Relaxed crystal structures

La5B2N6 (C2/m), relaxed in PBE:
{"group": "C2/m", "cell": {"a": 12.567, "b": 3.708, "c": 9.067, "beta": 105.57}, "sites": [["La", "2a", 0, 0, 0], ["La", "4i", 0.3083, 0, 0.1812], ["La", "4i", 0.3752, 0, 0.6251], ["B", "4i", 0.0547, 0, 0.589], ["N", "4i", 0.0256, 0, 0.7366], ["N", "4i", 0.1712, 0, 0.5827], ["N", "4i", 0.3436, 0, 0.9224]]}

La5Tl2PbN (I4/mcm), relaxed in PBE:
{"group": "I4/mcm", "cell": {"a": 8.684, "c": 15.058}, "sites": [["La", "4c", 0, 0, 0], ["La", "16l", 0.1533, 0.6533, 0.1559], ["Pb", "4a", 0, 0, 0.25], ["Tl", "8h", 0.369, 0.869, 0], ["N", "4b", 0, 0.5, 0.25]]}

Sc5In3N (I4/mcm), no spin, relaxed in PBE:
{"group": "I4/mcm", "cell": {"a": 7.7, "c": 13.339}, "sites": [["Sc", "4c", 0, 0, 0], ["Sc", "16l", 0.1499, 0.6499, 0.1569], ["In", "4a", 0, 0, 0.25], ["In", "8h", 0.3593, 0.8593, 0], ["N", "4b", 0, 0.5, 0.25]]}
